Relaxed structures: amorphous Ge0.9Zr0.1O2 on GaN

The learned potential PET-MAD made the insulator by melting and quenching. DFT then relaxed each cell, the stacks only partly.

A periodic stack with two interfaces, and hydrogen caps where the channel is cut (Ga120Ge36H18N120O89Zr4), relaxed in r2SCAN:
387
Lattice="9.5674 5.5237 0 -9.5674 5.5237 0 0 0 48.8738" pbc="T T T"
Ga -1.605 2.748 0.033
Ga -3.187 5.474 0.001
Ga 0.015 5.53 -0.002
Ga -6.353 5.561 0.021
Ga 4.789 8.267 0.155
Ga 0.006 11.016 0.299
N 0.006 1.832 0.618
N 3.2 1.871 0.627
N -1.59 4.593 0.637
N 4.778 4.611 0.61
N -3.221 7.332 0.576
N 0.041 7.396 0.583
N -1.608 10.072 0.572
N -7.949 4.604 0.651
N -4.771 4.62 0.682
N 1.585 4.624 0.709
N 6.396 7.345 0.706
N 3.189 7.361 0.674
Ga 0.011 7.372 2.548
Ga 0.005 1.86 2.613
Ga 3.197 1.853 2.569
Ga -4.777 4.612 2.613
Ga -1.593 4.608 2.591
Ga 1.596 4.612 2.604
Ga 4.774 4.603 2.557
Ga -3.204 7.361 2.554
Ga 3.18 7.356 2.596
Ga 6.379 7.358 2.62
Ga -1.617 10.107 2.59
Ga 1.615 10.113 2.616
N 0 0 3.237
N -4.784 2.762 3.237
N -1.595 2.762 3.237
N 1.595 2.762 3.237
N 4.784 2.762 3.237
N -6.378 5.524 3.237
N -3.189 5.524 3.237
N 0 5.524 3.237
N 3.189 5.524 3.237
N 6.378 5.524 3.237
N -1.595 8.286 3.237
N 1.595 8.286 3.237
Ga 0 0 5.194
Ga -4.784 2.762 5.194
Ga -1.595 2.762 5.194
Ga 1.595 2.762 5.194
Ga 4.784 2.762 5.194
Ga -6.378 5.524 5.194
Ga -3.189 5.524 5.194
Ga 0 5.524 5.194
Ga 3.189 5.524 5.194
Ga 6.378 5.524 5.194
Ga -1.595 8.286 5.194
Ga 1.595 8.286 5.194
N -3.189 1.841 5.835
N 0 1.841 5.835
N 3.189 1.841 5.835
N -7.973 4.603 5.835
N -4.784 4.603 5.835
N -1.595 4.603 5.835
N 1.595 4.603 5.835
N 4.784 4.603 5.835
N 7.973 4.603 5.835
N -3.189 7.365 5.835
N 0 7.365 5.835
N 3.189 7.365 5.835
Ga -3.189 1.841 7.792
Ga 0 1.841 7.792
Ga 3.189 1.841 7.792
Ga -7.973 4.603 7.792
Ga -4.784 4.603 7.792
Ga -1.595 4.603 7.792
Ga 1.595 4.603 7.792
Ga 4.784 4.603 7.792
Ga 7.973 4.603 7.792
Ga -3.189 7.365 7.792
Ga 0 7.365 7.792
Ga 3.189 7.365 7.792
N 0 0 8.432
N -4.784 2.762 8.432
N -1.595 2.762 8.432
N 1.595 2.762 8.432
N 4.784 2.762 8.432
N -6.378 5.524 8.432
N -3.189 5.524 8.432
N 0 5.524 8.432
N 3.189 5.524 8.432
N 6.378 5.524 8.432
N -1.595 8.286 8.432
N 1.595 8.286 8.432
Ga 0 0 10.389
Ga -4.784 2.762 10.389
Ga -1.595 2.762 10.389
Ga 1.595 2.762 10.389
Ga 4.784 2.762 10.389
Ga -6.378 5.524 10.389
Ga -3.189 5.524 10.389
Ga 0 5.524 10.389
Ga 3.189 5.524 10.389
Ga 6.378 5.524 10.389
Ga -1.595 8.286 10.389
Ga 1.595 8.286 10.389
N -3.189 1.841 11.029
N 0 1.841 11.029
N 3.189 1.841 11.029
N -7.973 4.603 11.029
N -4.784 4.603 11.029
N -1.595 4.603 11.029
N 1.595 4.603 11.029
N 4.784 4.603 11.029
N 7.973 4.603 11.029
N -3.189 7.365 11.029
N 0 7.365 11.029
N 3.189 7.365 11.029
H -3.189 1.841 12.049
H 0 1.841 12.049
H 3.189 1.841 12.049
H -7.973 4.603 12.049
H -1.595 4.603 12.049
H 4.784 4.603 12.049
H -3.189 7.365 12.049
H 0 7.365 12.049
H 3.189 7.365 12.049
H -3.189 1.841 16.009
H 0 1.841 16.009
H 3.189 1.841 16.009
H -7.973 4.603 16.009
H -1.595 4.603 16.009
H 4.784 4.603 16.009
H -3.189 7.365 16.009
H 0 7.365 16.009
H 3.189 7.365 16.009
N -3.189 1.841 17.029
N 0 1.841 17.029
N 3.189 1.841 17.029
N -7.973 4.603 17.029
N -4.784 4.603 17.029
N -1.595 4.603 17.029
N 1.595 4.603 17.029
N 4.784 4.603 17.029
N 7.973 4.603 17.029
N -3.189 7.365 17.029
N 0 7.365 17.029
N 3.189 7.365 17.029
Ga 0 0 17.669
Ga -4.784 2.762 17.669
Ga -1.595 2.762 17.669
Ga 1.595 2.762 17.669
Ga 4.784 2.762 17.669
Ga -6.378 5.524 17.669
Ga -3.189 5.524 17.669
Ga 0 5.524 17.669
Ga 3.189 5.524 17.669
Ga 6.378 5.524 17.669
Ga -1.595 8.286 17.669
Ga 1.595 8.286 17.669
N 0 0 19.626
N -4.784 2.762 19.626
N -1.595 2.762 19.626
N 1.595 2.762 19.626
N 4.784 2.762 19.626
N -6.378 5.524 19.626
N -3.189 5.524 19.626
N 0 5.524 19.626
N 3.189 5.524 19.626
N 6.378 5.524 19.626
N -1.595 8.286 19.626
N 1.595 8.286 19.626
Ga -3.189 1.841 20.266
Ga 0 1.841 20.266
Ga 3.189 1.841 20.266
Ga -7.973 4.603 20.266
Ga -4.784 4.603 20.266
Ga -1.595 4.603 20.266
Ga 1.595 4.603 20.266
Ga 4.784 4.603 20.266
Ga 7.973 4.603 20.266
Ga -3.189 7.365 20.266
Ga 0 7.365 20.266
Ga 3.189 7.365 20.266
N -3.189 1.841 22.223
N 0 1.841 22.223
N 3.189 1.841 22.223
N -7.973 4.603 22.223
N -4.784 4.603 22.223
N -1.595 4.603 22.223
N 1.595 4.603 22.223
N 4.784 4.603 22.223
N 7.973 4.603 22.223
N -3.189 7.365 22.223
N 0 7.365 22.223
N 3.189 7.365 22.223
Ga 0 0 22.863
Ga -4.784 2.762 22.863
Ga -1.595 2.762 22.863
Ga 1.595 2.762 22.863
Ga 4.784 2.762 22.863
Ga -6.378 5.524 22.863
Ga -3.189 5.524 22.863
Ga 0 5.524 22.863
Ga 3.189 5.524 22.863
Ga 6.378 5.524 22.863
Ga -1.595 8.286 22.863
Ga 1.595 8.286 22.863
N 0 0 24.82
N -4.784 2.762 24.82
N -1.595 2.762 24.82
N 1.595 2.762 24.82
N 4.784 2.762 24.82
N -6.378 5.524 24.82
N -3.189 5.524 24.82
N 0 5.524 24.82
N 3.189 5.524 24.82
N 6.378 5.524 24.82
N -1.595 8.286 24.82
N 1.595 8.286 24.82
Ga 0.004 1.847 25.444
Ga -4.789 4.594 25.435
Ga -1.589 4.6 25.405
Ga 1.595 4.602 25.438
Ga 3.196 1.852 25.462
Ga 4.785 4.597 25.526
Ga 7.962 4.601 25.5
Ga -3.185 7.371 25.464
Ga 0.003 7.369 25.471
Ga 3.187 7.377 25.495
Ga 6.366 7.36 25.512
Ga 1.586 10.123 25.457
N -1.576 4.594 27.309
N 0.003 1.857 27.379
N 3.208 1.865 27.4
N -4.809 4.601 27.353
N 1.586 4.602 27.35
N -3.154 7.365 27.403
N 0.016 7.364 27.438
N 1.548 10.13 27.41
N 4.772 4.581 27.54
N 7.942 4.596 27.493
N 3.179 7.41 27.459
N 6.351 7.353 27.512
Ga -6.374 5.541 27.944
Ga -3.188 5.502 27.903
Ga -0.01 5.502 27.949
Ga -0.04 0.046 28.002
Ga -1.587 2.786 27.988
Ga 1.609 2.768 28.03
Ga 3.146 5.55 28.054
Ga -1.581 8.255 28.124
Ga 1.573 8.301 28.097
Ga -4.796 2.825 28.163
Ga 6.349 5.503 28.214
Ga -4.754 8.213 28.156
O -3.164 4.94 29.61
O -6.56 5.525 29.749
O -1.418 2.873 29.834
O -0.127 5.243 29.837
O 2.67 5.684 29.809
O 0.043 0.272 29.915
O 1.64 2.948 29.853
O -4.491 7.878 29.925
O -1.489 7.987 29.95
O 4.371 8.365 29.951
O 1.144 8.773 30.015
O 6.53 5.517 30.116
Ge -8.022 4.978 30.433
Ge 1.537 4.556 30.466
Ge -1.793 4.571 30.596
Ge -0.312 8.286 31.175
Zr -1.474 1.363 31.315
Ge -3.902 7.262 31.443
Ge -4.728 3.075 31.583
Ge 5.991 4.767 31.716
O -2.971 3.053 31.806
O -2.701 5.987 31.81
O -0.903 4.292 32.11
O -7.589 5.001 32.11
O -3.067 8.68 32.097
O 1.664 4.633 32.205
O 4.308 4.848 32.249
O 0.255 7.017 32.194
O -0.413 9.691 32.203
O -5.397 7.126 32.415
O 3.75 7.595 32.506
O 6.894 5.952 32.601
O -0.102 1.436 32.677
O -4.888 4.511 32.658
Ge 0.322 5.449 32.993
Ge -6.161 5.692 32.997
Ge 3.785 6.089 33.356
Zr -2.534 4.616 33.58
Zr -9.175 5.381 33.714
O 2.125 6.145 34.151
O -7.257 5.806 34.348
O -0.65 5.202 34.383
O -3.249 6.172 34.501
O -3.273 3.13 34.668
O 4.834 6.165 34.767
O 8.872 5.47 35.377
Ge 5.143 7.736 35.557
Ge 2.097 7.055 35.687
O 3.433 8.207 35.781
O 0.767 8.19 35.905
O -5.005 5.067 36.097
Ge -3.837 6.411 36.099
O -4.084 8.15 36.095
O 6.45 5.134 37.021
Ge 8.173 5.508 36.98
O 2.097 5.895 36.988
O 5.778 7.692 37.172
O -7.628 4.892 37.404
Ge 5.609 3.679 37.487
O -2.801 5.977 37.455
Ge 0.857 9.045 37.476
Ge -5.905 4.967 37.591
O -1.089 1.539 37.723
O -0.688 9.691 37.874
O -5.6 6.659 38.005
O 1.403 2.682 38.095
O 3.958 3.911 38.081
Ge 3.045 2.506 38.615
Ge 2.214 6.445 38.663
O 1.431 8.01 38.745
O -5.253 3.89 38.823
Ge 5.075 7.81 38.759
O -3.106 8.499 38.846
Ge -0.088 2.285 38.937
Ge -2.726 6.807 38.989
O 3.867 6.613 39.157
O -1.062 6.598 39.434
O -0.8 3.741 39.646
O 1.472 5.364 39.8
O -3.205 1.86 39.867
Ge -0.227 5.297 40.235
O 0.195 1.168 40.257
O 3.064 2.103 40.304
O -3.756 6.226 40.286
Ge -5.106 6.994 41.14
Ge 6.433 7.006 41.598
Ge 0.013 1.575 41.947
O 4.927 2.941 41.937
O 6.519 5.268 41.918
O -0.396 5.645 41.945
O -5.671 5.656 42.114
O -1.626 2.158 42.2
O 5.153 8.006 42.252
O 1.216 2.773 42.442
O -1.967 8.048 42.561
Ge 6.272 3.713 42.711
O -9.389 5.589 42.841
O -2.943 5.158 42.923
Zr -4.626 4.284 43.038
Ge -1.645 6.349 42.957
Ge 1.811 2.954 44.101
O 3.456 2.436 44.368
O 5.798 4.062 44.374
Ge -9.044 5.706 44.553
O -1.061 6.221 44.618
O 1.551 4.567 44.706
O -7.668 4.659 44.764
O 0.744 1.856 44.946
O -3.05 2.245 44.962
O -3.644 6.918 45.03
O -5.045 4.077 45.079
Ge -4.659 8.338 45.293
O 8.646 5.492 45.574
Ge -2.164 6.541 45.934
Ge -6.617 4.222 46.138
Ge 7.386 6.623 46.053
Ge -3.564 3.47 46.18
Ge 1.475 4.733 46.457
O -2.941 5.101 46.865
O 4.69 3.103 46.966
O -0.029 5.461 47.041
O 6.375 5.631 47.026
O -1.754 7.818 47.001
O 1.915 8.627 46.981
O -1.9 2.606 47.072
O 1.543 3.101 47.102
O -6.267 5.628 47.086
O 2.814 5.67 47.066
O -4.819 2.922 47.228
Ga 4.767 2.79 48.747
Ga 3.17 5.534 48.838
Ga 6.347 5.534 48.834
Ga -1.599 8.2 48.78
Ga 1.667 8.287 48.762
Ga 1.621 2.809 48.867
